Relaxed crystal structures

Cs3K7Zn4Sn4Te17 (R3m), relaxed in r2SCAN+rVV10:
{"group": "R3m", "cell": {"a": 15.921, "c": 19.048}, "sites": [["Cs", "9b", -0.1663, 0.1663, 0.1667], ["K", "3a", 0, 0, 0.3367], ["K", "9b", -0.2119, 0.2119, -0.1167], ["K", "9b", 0.1873, -0.1873, 0.3104], ["Zn", "3a", 0, 0, 0.1371], ["Zn", "9b", -0.0897, 0.0897, -0.0452], ["Sn", "3a", 0, 0, -0.2301], ["Sn", "9b", 0.15, -0.15, 0.0768], ["Te", "3a", 0, 0, -0.0003], ["Te", "3a", 0, 0, -0.3721], ["Te", "9b", 0.2403, -0.2403, 0.1312], ["Te", "9b", 0.0886, -0.0886, 0.1909], ["Te", "9b", -0.0947, 0.0947, -0.1852], ["Te", "18c", 0.2797, 0.006, -0.0034]]}

Cs3KBa3Zn4Sn4Te17 (R3m), relaxed in r2SCAN+rVV10:
{"group": "R3m", "cell": {"a": 15.6, "c": 19.175}, "sites": [["Cs", "9b", -0.1655, 0.1655, 0.1667], ["K", "3a", 0, 0, 0.3251], ["Ba", "9b", -0.2162, 0.2162, -0.1087], ["Zn", "3a", 0, 0, 0.1372], ["Zn", "9b", -0.0913, 0.0913, -0.0446], ["Sn", "3a", 0, 0, -0.2232], ["Sn", "9b", 0.1497, -0.1497, 0.0764], ["Te", "3a", 0, 0, 0], ["Te", "3a", 0, 0, -0.3661], ["Te", "9b", 0.2449, -0.2449, 0.1231], ["Te", "9b", 0.0908, -0.0908, 0.1913], ["Te", "9b", -0.0976, 0.0976, -0.1853], ["Te", "18c", 0.2863, 0.0056, -0.0038]]}

Ba4Zn4Sn19 (I-43m), relaxed in r2SCAN+rVV10:
{"group": "I-43m", "cell": {"a": 11.79}, "sites": [["Ba", "8c", 0.175, 0.175, 0.175], ["Zn", "8c", 0.3697, 0.3697, 0.3697], ["Sn", "2a", 0, 0, 0], ["Sn", "12d", 0.25, 0.5, 0], ["Sn", "24g", 0.4121, 0.4121, 0.157]]}

K2Ba4Zn5Sn29 (R3m), relaxed in r2SCAN+rVV10:
{"group": "R3m", "cell": {"a": 12.165, "c": 30.409}, "sites": [["K", "3a", 0, 0, 0.4138], ["K", "3a", 0, 0, 0.5848], ["Ba", "3a", 0, 0, 0.0046], ["Ba", "9b", -0.1639, 0.1639, 0.1665], ["Zn", "3a", 0, 0, 0.123], ["Zn", "3a", 0, 0, -0.1235], ["Zn", "9b", 0.2038, -0.2038, 0.1647], ["Sn", "9b", -0.2099, 0.2099, -0.1665], ["Sn", "3a", 0, 0, 0.2115], ["Sn", "3a", 0, 0, -0.2096], ["Sn", "9b", 0.1211, -0.1211, 0.0985], ["Sn", "9b", -0.1181, 0.1181, -0.0964], ["Sn", "9b", 0.1313, -0.1313, 0.2371], ["Sn", "9b", -0.127, 0.127, -0.2416], ["Sn", "18c", -0.2809, -0.3257, 0.0432], ["Sn", "18c", 0.284, 0.3325, -0.0439]]}

K2Ba4Zn5Sn29 (R3), relaxed in r2SCAN+rVV10:
{"group": "R3", "cell": {"a": 12.227, "c": 29.901}, "sites": [["K", "3a", 0, 0, 0.396], ["K", "3a", 0, 0, 0.6052], ["Ba", "3a", 0, 0, 0.0012], ["Ba", "9b", -0.169, 0.1664, 0.1654], ["Sn", "3a", 0, 0, 0.1271], ["Zn", "3a", 0, 0, -0.1256], ["Sn", "9b", 0.2, -0.2006, 0.1706], ["Sn", "9b", -0.1997, 0.1994, -0.1702], ["Zn", "3a", 0, 0, 0.2144], ["Sn", "3a", 0, 0, -0.2136], ["Sn", "9b", 0.1311, -0.1203, 0.091], ["Sn", "9b", -0.1145, 0.1184, -0.0953], ["Sn", "9b", 0.1192, -0.112, 0.2452], ["Sn", "9b", -0.1151, 0.1352, -0.251], ["Zn", "9b", -0.2776, -0.3241, 0.0437], ["Sn", "9b", 0.3309, 0.2657, 0.0436], ["Sn", "9b", 0.2789, 0.3294, -0.0426], ["Sn", "9b", -0.327, -0.2862, -0.0379]]}

Cs2Ba4Zn5Sn29 (R3), relaxed in r2SCAN+rVV10:
{"group": "R3", "cell": {"a": 12.23, "c": 29.858}, "sites": [["Cs", "3a", 0, 0, 0.3713], ["Cs", "3a", 0, 0, 0.632], ["Ba", "3a", 0, 0, 0.0012], ["Ba", "9b", -0.1693, 0.1661, 0.1654], ["Sn", "3a", 0, 0, 0.1273], ["Zn", "3a", 0, 0, -0.1258], ["Sn", "9b", 0.2003, -0.2009, 0.1704], ["Sn", "9b", -0.2001, 0.1999, -0.1699], ["Zn", "3a", 0, 0, 0.2149], ["Sn", "3a", 0, 0, -0.214], ["Sn", "9b", 0.1317, -0.1194, 0.091], ["Sn", "9b", -0.1143, 0.1182, -0.0954], ["Sn", "9b", 0.1196, -0.1124, 0.2449], ["Sn", "9b", -0.1159, 0.1355, -0.2506], ["Zn", "9b", -0.2777, -0.3249, 0.0436], ["Sn", "9b", 0.3302, 0.2658, 0.0438], ["Sn", "9b", 0.2787, 0.3292, -0.0427], ["Sn", "9b", -0.3267, -0.2862, -0.0381]]}

Sr4Zn4Sn19 (I-43m), relaxed in r2SCAN:
{"group": "I-43m", "cell": {"a": 11.806}, "sites": [["Sr", "8c", 0.1662, 0.1662, 0.1662], ["Zn", "8c", 0.3694, 0.3694, 0.3694], ["Sn", "2a", 0, 0, 0], ["Sn", "12d", 0.25, 0.5, 0], ["Sn", "24g", 0.4119, 0.4119, 0.1571]]}

BaSr3Zn4Sn19 (R3m), relaxed in r2SCAN+rVV10:
{"group": "R3m", "cell": {"a": 16.586, "c": 10.219}, "sites": [["Ba", "3a", 0, 0, 0.3527], ["Sr", "9b", 0.1121, -0.1121, -0.1092], ["Zn", "3a", 0, 0, 0.7421], ["Zn", "9b", 0.246, -0.246, -0.2482], ["Sn", "3a", 0, 0, 0.0009], ["Sn", "18c", 0.0001, -0.249, 0.4977], ["Sn", "9b", -0.0849, 0.0849, 0.6552], ["Sn", "9b", 0.1895, -0.1895, -0.4456], ["Sn", "18c", -0.4633, -0.104, -0.1073]]}

BaSr3CdZn3Sn19 (R3m), relaxed in r2SCAN+rVV10:
{"group": "R3m", "cell": {"a": 16.722, "c": 10.229}, "sites": [["Ba", "3a", 0, 0, 0.3583], ["Sr", "9b", 0.1111, -0.1111, -0.1054], ["Cd", "3a", 0, 0, 0.738], ["Zn", "9b", 0.2458, -0.2458, -0.2466], ["Sn", "3a", 0, 0, 0.0107], ["Sn", "18c", 0.0003, -0.2512, 0.4965], ["Sn", "9b", -0.0893, 0.0893, 0.6524], ["Sn", "9b", 0.1889, -0.1889, -0.443], ["Sn", "18c", -0.4638, -0.1046, -0.1072]]}

BaSr3Zn4Sn19 (R3m), relaxed in r2SCAN:
{"group": "R3m", "cell": {"a": 16.689, "c": 10.272}, "sites": [["Ba", "3a", 0, 0, 0.3515], ["Sr", "9b", 0.1109, -0.1109, -0.1076], ["Zn", "3a", 0, 0, 0.7414], ["Zn", "9b", 0.2457, -0.2457, -0.2481], ["Sn", "3a", 0, 0, 0.0012], ["Sn", "18c", 0.0001, -0.249, 0.4976], ["Sn", "9b", -0.085, 0.085, 0.6547], ["Sn", "9b", 0.1894, -0.1894, -0.4463], ["Sn", "18c", -0.4634, -0.1038, -0.1073]]}

BaSr3Zn4Sn19 (R3c), relaxed in r2SCAN+rVV10:
{"group": "R3c", "cell": {"a": 16.906, "c": 20.672}, "sites": [["Ba", "6a", 0, 0, 0.0041], ["Sr", "18b", 0.0353, 0.2049, 0.2315], ["Zn", "18b", -0.0034, -0.247, 0.2495], ["Zn", "6a", 0, 0, 0.1817], ["Sn", "6a", 0, 0, -0.1866], ["Sn", "18b", 0.1262, -0.1178, 0.0611], ["Sn", "18b", -0.128, 0.1146, -0.0571], ["Sn", "18b", -0.1401, 0.024, 0.1465], ["Sn", "18b", 0.1497, -0.0214, -0.1429], ["Sn", "18b", -0.073, 0.1856, 0.0703], ["Sn", "18b", 0.0744, -0.1843, -0.0674]]}

BaSr3Zn4Sn19 (R3), relaxed in r2SCAN+rVV10:
{"group": "R3", "cell": {"a": 16.697, "c": 10.238}, "sites": [["Ba", "3a", 0, 0, 0.3763], ["Sr", "9b", 0.1008, -0.1662, -0.0774], ["Zn", "3a", 0, 0, 0.7312], ["Sn", "9b", 0.2358, -0.2493, -0.2327], ["Sn", "3a", 0, 0, -0.0146], ["Sn", "9b", -0.0078, -0.2599, 0.4919], ["Sn", "9b", 0.2477, 0.0044, 0.5017], ["Sn", "9b", -0.0929, 0.0776, 0.656], ["Sn", "9b", 0.1855, -0.1857, -0.4581], ["Zn", "9b", -0.4625, -0.0958, -0.0866], ["Sn", "9b", 0.0977, 0.4746, -0.098]]}
